Relaxed crystal structures

RbCuPdF5 (Imma), relaxed in r2SCAN+U:
{"group": "Imma", "cell": {"a": 6.327, "b": 7.243, "c": 10.837}, "sites": [["Rb", "4e", 0, 0.25, 0.5829], ["Cu", "4a", 0, 0, 0], ["Pd", "4c", 0.25, 0.25, 0.25], ["F", "4e", 0, 0.25, 0.9416], ["F", "16j", 0.2457, 0.0587, 0.1205]]}

Cs4Li2Cu5GaF24 (P2/m), relaxed in r2SCAN+U:
{"group": "P2/m", "cell": {"a": 12.383, "b": 7.162, "c": 7.169, "beta": 125.08}, "sites": [["Cs", "2m", 0.1285, 0, 0.3871], ["Cs", "2n", 0.6268, 0.5, 0.3848], ["Li", "1g", 0.5, 0, 0.5], ["Li", "1f", 0, 0.5, 0.5], ["Ga", "1b", 0, 0.5, 0], ["Cu", "1d", 0.5, 0, 0], ["Cu", "4o", 0.251, 0.2495, 0.0005], ["F", "2m", 0.1883, 0, 0.9433], ["F", "2n", 0.6867, 0.5, 0.9439], ["F", "4o", 0.8771, 0.3039, 0.9406], ["F", "4o", 0.3791, 0.8052, 0.9408], ["F", "2m", 0.5721, 0, 0.3084], ["F", "2n", 0.0693, 0.5, 0.3029], ["F", "4o", 0.3704, 0.2047, 0.3086], ["F", "4o", 0.8682, 0.7043, 0.3079]]}

Cs4Li2Cu5AlF24 (P2/m), relaxed in r2SCAN+U:
{"group": "P2/m", "cell": {"a": 12.282, "b": 7.131, "c": 7.118, "beta": 124.55}, "sites": [["Cs", "2m", 0.1299, 0, 0.3836], ["Cs", "2n", 0.6332, 0.5, 0.3862], ["Li", "1g", 0.5, 0, 0.5], ["Li", "1f", 0, 0.5, 0.5], ["Al", "1b", 0, 0.5, 0], ["Cu", "1d", 0.5, 0, 0], ["Cu", "4o", 0.2485, 0.2499, 0.0008], ["F", "2m", 0.179, 0, 0.9419], ["F", "2n", 0.6865, 0.5, 0.9429], ["F", "4o", 0.8811, 0.3134, 0.9426], ["F", "4o", 0.3784, 0.8083, 0.9455], ["F", "2m", 0.572, 0, 0.3084], ["F", "2n", 0.063, 0.5, 0.2906], ["F", "4o", 0.3656, 0.2032, 0.3092], ["F", "4o", 0.8664, 0.7039, 0.3086]]}

Cs4Li2Cu4CoAlF24 (P2/m), relaxed in r2SCAN+U:
{"group": "P2/m", "cell": {"a": 12.347, "b": 7.168, "c": 7.119, "beta": 124.81}, "sites": [["Cs", "2m", 0.1248, 0, 0.3813], ["Cs", "2n", 0.6325, 0.5, 0.3866], ["Li", "1g", 0.5, 0, 0.5], ["Li", "1f", 0, 0.5, 0.5], ["Al", "1b", 0, 0.5, 0], ["Co", "1d", 0.5, 0, 0], ["Cu", "4o", 0.2476, 0.251, 0.0011], ["F", "2m", 0.185, 0, 0.9454], ["F", "2n", 0.6888, 0.5, 0.9391], ["F", "4o", 0.8816, 0.3129, 0.9417], ["F", "4o", 0.377, 0.7997, 0.9449], ["F", "2m", 0.5705, 0, 0.303], ["F", "2n", 0.0634, 0.5, 0.2911], ["F", "4o", 0.3664, 0.2023, 0.3107], ["F", "4o", 0.8698, 0.7047, 0.3091]]}

Cs4Cu4MgCoAlF24 (P2/m), relaxed in r2SCAN+U:
{"group": "P2/m", "cell": {"a": 12.358, "b": 7.167, "c": 7.235, "beta": 123.78}, "sites": [["Cs", "2m", 0.1028, 0, 0.3649], ["Cs", "2n", 0.6637, 0.5, 0.39], ["Mg", "1g", 0.5, 0, 0.5], ["Al", "1b", 0, 0.5, 0], ["Co", "1d", 0.5, 0, 0], ["Cu", "4o", 0.2515, 0.2502, 1.0114], ["F", "2m", 0.1941, 0, 0.9747], ["F", "2n", 0.6874, 0.5, 0.9371], ["F", "4o", 0.8793, 0.3109, 0.9388], ["F", "4o", 0.3849, 0.8015, 0.9635], ["F", "2m", 0.5713, 0, 0.3037], ["F", "2n", 0.0606, 0.5, 0.278], ["F", "4o", 0.3715, 0.1994, 0.3219], ["F", "4o", 0.8571, 0.7231, 0.2891]]}

Cs4Cu4MgCoScF24 (P2/m), relaxed in r2SCAN+U:
{"group": "P2/m", "cell": {"a": 12.641, "b": 7.233, "c": 7.344, "beta": 124.87}, "sites": [["Cs", "2m", 0.1485, 0, 0.3958], ["Cs", "2n", 0.5988, 0.5, 0.3663], ["Mg", "1f", 0, 0.5, 0.5], ["Sc", "1b", 0, 0.5, 0], ["Co", "1d", 0.5, 0, 0], ["Cu", "4o", 0.2495, 0.2492, 0.9931], ["F", "2m", 0.1926, 0, 0.9379], ["F", "2n", 0.6999, 0.5, 0.966], ["F", "4o", 0.8788, 0.2952, 0.9515], ["F", "4o", 0.3747, 0.7964, 0.9363], ["F", "2m", 0.5688, 0, 0.2886], ["F", "2n", 0.0745, 0.5, 0.3234], ["F", "4o", 0.3643, 0.2207, 0.2917], ["F", "4o", 0.8763, 0.702, 0.3146]]}

Na3Li3Cu4CoF21 (P1), relaxed in r2SCAN+U:
{"group": "P1", "cell": {"a": 6.139, "b": 8.707, "c": 8.709, "alpha": 60.1, "beta": 89.94, "gamma": 90}, "sites": [["Na", "1a", 0, 0, 0], ["Na", "1a", 0.0057, 0.2385, 0.2304], ["Na", "1a", 0.9892, 0.4727, 0.7575], ["Li", "1a", 0.9923, 0.8315, 0.411], ["Li", "1a", 0.9939, 0.6512, 0.9827], ["Li", "1a", 0.9964, 0.2291, 0.5927], ["Cu", "1a", 0.309, 0.9036, 0.664], ["Cu", "1a", 0.4927, 0.4776, 0.995], ["Cu", "1a", 0.4948, 0.9961, 0.2387], ["Cu", "1a", 0.4966, 0.2363, 0.7571], ["Co", "1a", 0.6891, 0.5674, 0.326], ["F", "1a", 0.1278, 0.7514, 0.6293], ["F", "1a", 0.1317, 0.869, 0.8528], ["F", "1a", 0.1333, 0.0932, 0.5106], ["F", "1a", 0.1886, 0.4709, 0.995], ["F", "1a", 0.1913, 0.993, 0.2336], ["F", "1a", 0.1934, 0.2455, 0.7564], ["F", "1a", 0.4778, 0.5397, 0.1725], ["F", "1a", 0.4858, 0.2376, 0.1773], ["F", "1a", 0.4914, 0.0566, 0.9975], ["F", "1a", 0.5001, 0.0596, 0.6935], ["F", "1a", 0.4999, 0.7189, 0.8203], ["F", "1a", 0.5004, 0.758, 0.2973], ["F", "1a", 0.4999, 0.9312, 0.4792], ["F", "1a", 0.5009, 0.4112, 0.5157], ["F", "1a", 0.5028, 0.4271, 0.8052], ["F", "1a", 0.7963, 0.4747, 0.9938], ["F", "1a", 0.7984, 0.0082, 0.2352], ["F", "1a", 0.8006, 0.2261, 0.7673], ["F", "1a", 0.8554, 0.7224, 0.1299], ["F", "1a", 0.8589, 0.3692, 0.3743], ["F", "1a", 0.8731, 0.6124, 0.4761]]}

Na3Li3Cu5F21 (P321), relaxed in r2SCAN+U:
{"group": "P321", "cell": {"a": 8.682, "c": 6.133}, "sites": [["Na", "3e", 0.2354, 0, 0], ["Li", "3e", 0.5913, 0, 0], ["Cu", "2d", "1/3", "2/3", 0.6897], ["Cu", "3f", 0.7589, 0, 0.5], ["F", "3f", 0.1845, 0, 0.5], ["F", "6g", 0.0068, 0.7675, 0.1963], ["F", "6g", 0.1424, 0.5143, 0.8666], ["F", "6g", 0.177, 0.695, 0.4962]]}
